Relaxed structures: P42/mnm RuO2(101) on Pm-3m SrMg(110)

4 cells of RuO2(101) on 4 of SrMg(110), with [1-1-1] along [1-11]; the film is strained by +3.3% and −1.7% in the plane and −0.5% along its normal. The learned potential PET-MAD placed the film on the substrate, for up to three pairs of terminations. DFT then relaxed up to 6 Å on each side of the interface, with the rest of the substrate held and the rest of the film rigid, and the same atoms of each slab alone.

The interface (16 Mg, 80 O, 40 Ru and 16 Sr atoms), relaxed in r2SCAN+rVV10:
152
Lattice="4.1791 5.9101 0 -12.5372 5.9101 0 0 0 35.84" pbc="T T F"
Sr -4.179 2.946 6.89
Sr 0 2.946 6.89
Sr -8.358 8.857 6.89
Sr -4.179 8.857 6.89
Mg -10.448 5.902 7.096
Mg -6.269 5.902 7.096
Mg -2.09 5.902 7.096
Mg 2.089 5.902 7.096
Mg -6.266 2.956 9.789
Mg -2.087 2.956 9.789
Mg 2.092 2.956 9.789
Mg -6.266 8.866 9.789
Sr -8.358 5.909 9.896
Sr -4.179 5.909 9.896
Sr 0 5.909 9.896
Sr 4.18 5.909 9.896
Sr -4.164 2.969 12.62
Sr -8.349 8.841 12.595
Mg -6.267 5.87 12.717
Mg 2.072 5.899 12.676
Sr -4.185 8.841 12.929
Sr 0.012 2.937 12.989
Mg -10.421 5.869 13.042
Mg -2.081 5.933 13.227
Sr -7.971 6.534 15.824
Sr -8.723 11.117 15.761
Sr -4.561 5.188 15.908
Sr 0.436 6.68 15.891
Mg -1.463 3.602 16.409
Mg -2.582 8.06 16.424
Mg 1.474 2.302 16.671
Mg -5.802 9.552 16.69
O -5.479 3.395 17.192
O -0.299 4.919 17.227
O -6.531 7.787 17.199
O 2.223 6.126 17.315
O -11.749 6.45 17.261
O -9.341 7.618 17.341
O -4.023 9.068 17.253
O -2.917 4.588 17.359
Ru -0.743 1.498 18.096
Ru 1.443 4.531 18.083
Ru -10.087 5.926 18.122
Ru -1.743 5.951 18.133
Ru -8.043 8.839 18.149
Ru -3.782 2.997 18.182
Ru -6.94 4.445 18.167
Ru -4.845 7.38 18.174
O 0.71 2.811 18.755
O -5.571 5.748 18.845
O -0.358 7.257 18.826
O -6.606 10.14 18.777
O -2.031 2.604 18.937
O -8.31 5.542 18.876
O -3.082 7.036 18.917
O -9.341 10.012 18.878
O -0.184 0.775 19.908
O -6.431 3.725 19.922
O -3.728 3.978 19.896
O -1.219 5.215 19.93
O 1.49 5.449 19.894
O -10.003 6.905 19.895
O -7.486 8.144 19.905
O -4.767 8.404 19.872
Ru 1.134 2.064 20.605
Ru -1.986 3.555 20.649
Ru -5.137 5.021 20.641
Ru 3.232 5.029 20.626
Ru -8.268 6.488 20.627
Ru 0.086 6.495 20.63
Ru -3.035 7.983 20.642
Ru -6.184 9.44 20.619
O -2.737 1.901 21.392
O -0.216 3.167 21.41
O -9.006 4.839 21.379
O -6.5 6.115 21.421
O -3.783 6.333 21.391
O -1.267 7.598 21.423
O -10.044 9.28 21.372
O -7.539 10.548 21.408
O -4.756 4.257 22.437
O -2.033 4.462 22.401
O 0.464 5.737 22.432
O 3.186 5.934 22.393
O -11.033 7.217 22.42
O -8.307 7.411 22.393
O -5.806 8.69 22.426
O -3.077 8.898 22.399
Ru -2.364 1.121 23.166
Ru -5.499 2.598 23.168
Ru -8.633 4.076 23.166
Ru -0.275 4.076 23.168
Ru -11.768 5.553 23.168
Ru -3.409 5.553 23.166
Ru -6.544 7.031 23.168
Ru -9.678 8.508 23.166
O -3.749 2.213 23.937
O -1.001 2.399 23.915
O 1.475 3.691 23.937
O -10.018 5.168 23.937
O -7.269 5.354 23.915
O -4.794 6.646 23.937
O -2.046 6.832 23.915
O -8.314 9.787 23.915
O -5.541 3.498 24.921
O -3.036 4.786 24.946
O -0.317 4.975 24.921
O 2.187 6.264 24.946
O -11.809 6.453 24.921
O -9.305 7.741 24.946
O -6.586 7.93 24.921
O -4.081 9.219 24.946
Ru -0.638 1.619 25.717
Ru -3.786 3.143 25.694
Ru -6.907 4.574 25.717
Ru 1.438 4.62 25.694
Ru -10.055 6.098 25.694
Ru -1.683 6.051 25.717
Ru -4.831 7.575 25.694
Ru -7.952 9.006 25.717
O 0.703 2.937 26.424
O -5.566 5.892 26.424
O -0.342 7.369 26.424
O -6.61 10.324 26.424
O -2.022 2.732 26.453
O -8.291 5.687 26.453
O -3.067 7.164 26.453
O -9.336 10.12 26.453
O -3.844 4.065 27.441
O 1.379 5.542 27.441
O -10.113 7.02 27.441
O -4.889 8.498 27.441
O -0.29 0.812 27.505
O -6.559 3.767 27.505
O -1.335 5.244 27.505
O -7.603 8.199 27.505
Ru 1.08 2.287 28.188
Ru -2.039 3.522 28.2
Ru 3.185 5 28.2
Ru -5.189 5.242 28.188
Ru -8.308 6.477 28.2
Ru 0.035 6.72 28.188
Ru -3.084 7.955 28.2
Ru -6.234 9.675 28.188
O -2.912 2.016 28.881
O -0.391 3.105 28.946
O 2.312 3.493 28.881
O -9.181 4.971 28.881
O -6.659 6.06 28.946
O -3.957 6.448 28.881
O -1.436 7.538 28.946
O -7.704 10.493 28.946

The strained slab of P42/mnm RuO2(101) alone (80 O and 40 Ru atoms), relaxed in r2SCAN+rVV10:
120
Lattice="4.1791 5.9101 0 -12.5372 5.9101 0 0 0 25.6" pbc="T T F"
O -5.407 3.537 7.028
O -0.183 5.014 7.028
O -11.676 6.492 7.028
O -6.452 7.97 7.028
O -2.882 4.622 7.095
O 2.342 6.1 7.095
O -9.151 7.577 7.095
O -3.927 9.055 7.095
Ru -0.607 1.397 7.792
Ru -3.763 3.125 7.773
Ru -6.876 4.352 7.792
Ru 1.461 4.603 7.773
Ru -1.652 5.83 7.792
Ru -10.032 6.081 7.773
Ru -4.808 7.558 7.773
Ru -7.921 8.785 7.792
O -1.948 2.588 8.529
O 0.768 2.877 8.467
O -8.216 5.543 8.529
O -5.5 5.832 8.467
O -2.993 7.021 8.529
O -0.276 7.31 8.467
O -9.261 9.976 8.529
O -6.545 10.265 8.467
O -3.738 3.934 9.514
O 1.485 5.411 9.515
O -10.007 6.889 9.515
O -4.783 8.366 9.515
O -0.191 0.759 9.552
O -6.459 3.714 9.552
O -1.235 5.191 9.552
O -7.504 8.146 9.552
Ru 1.139 2.076 10.253
Ru -1.983 3.519 10.271
Ru -5.13 5.032 10.253
Ru 3.241 4.997 10.271
Ru -8.252 6.474 10.271
Ru 0.094 6.509 10.253
Ru -3.028 7.952 10.271
Ru -6.175 9.464 10.253
O -2.731 1.878 11.014
O -9 4.833 11.014
O -3.776 6.311 11.014
O -10.044 9.266 11.014
O -0.224 3.155 11.05
O -6.492 6.109 11.05
O -1.268 7.587 11.05
O -7.537 10.542 11.05
O -2.039 4.446 12.03
O 3.185 5.923 12.03
O -8.307 7.401 12.03
O -3.084 8.878 12.03
O -4.759 4.243 12.059
O 0.465 5.72 12.059
O -11.027 7.198 12.059
O -5.804 8.675 12.059
Ru -0.273 4.064 12.802
Ru -3.406 5.542 12.8
Ru -6.541 7.019 12.802
Ru 1.818 7.019 12.8
Ru -9.675 8.497 12.8
Ru -1.317 8.497 12.802
Ru -4.451 9.974 12.8
Ru -7.586 11.452 12.802
O -0.998 2.388 13.549
O -7.267 5.343 13.549
O -2.043 6.82 13.549
O -8.312 9.775 13.549
O -3.747 2.202 13.571
O 1.477 3.679 13.571
O -10.015 5.157 13.571
O -4.791 6.634 13.571
O -5.538 3.486 14.555
O -3.034 4.775 14.579
O -0.314 4.964 14.555
O 2.19 6.252 14.579
O -11.807 6.441 14.555
O -9.302 7.73 14.579
O -6.583 7.919 14.555
O -4.078 9.207 14.579
Ru -3.783 3.131 15.328
Ru 1.44 4.609 15.328
Ru -10.052 6.086 15.328
Ru -4.828 7.564 15.328
Ru -0.636 1.607 15.351
Ru -6.904 4.562 15.351
Ru -1.68 6.04 15.351
Ru -7.949 8.995 15.351
O -2.019 2.72 16.087
O 0.706 2.925 16.058
O -8.288 5.676 16.087
O -5.563 5.88 16.058
O -3.064 7.153 16.087
O -0.339 7.358 16.058
O -9.333 10.108 16.087
O -6.607 10.313 16.058
O -0.287 0.8 17.139
O -6.556 3.755 17.139
O -3.842 4.053 17.075
O -1.332 5.233 17.139
O 1.382 5.531 17.075
O -10.11 7.008 17.075
O -7.601 8.188 17.139
O -4.887 8.486 17.075
Ru 1.082 2.276 17.822
Ru -2.036 3.511 17.834
Ru 3.188 4.988 17.834
Ru -5.186 5.231 17.822
Ru -8.305 6.466 17.834
Ru 0.037 6.709 17.822
Ru -3.081 7.943 17.834
Ru -6.231 9.664 17.822
O -2.909 2.004 18.515
O 2.314 3.482 18.515
O -9.178 4.959 18.515
O -3.954 6.437 18.515
O -0.388 3.094 18.58
O -6.657 6.049 18.58
O -1.433 7.526 18.58
O -7.702 10.481 18.58
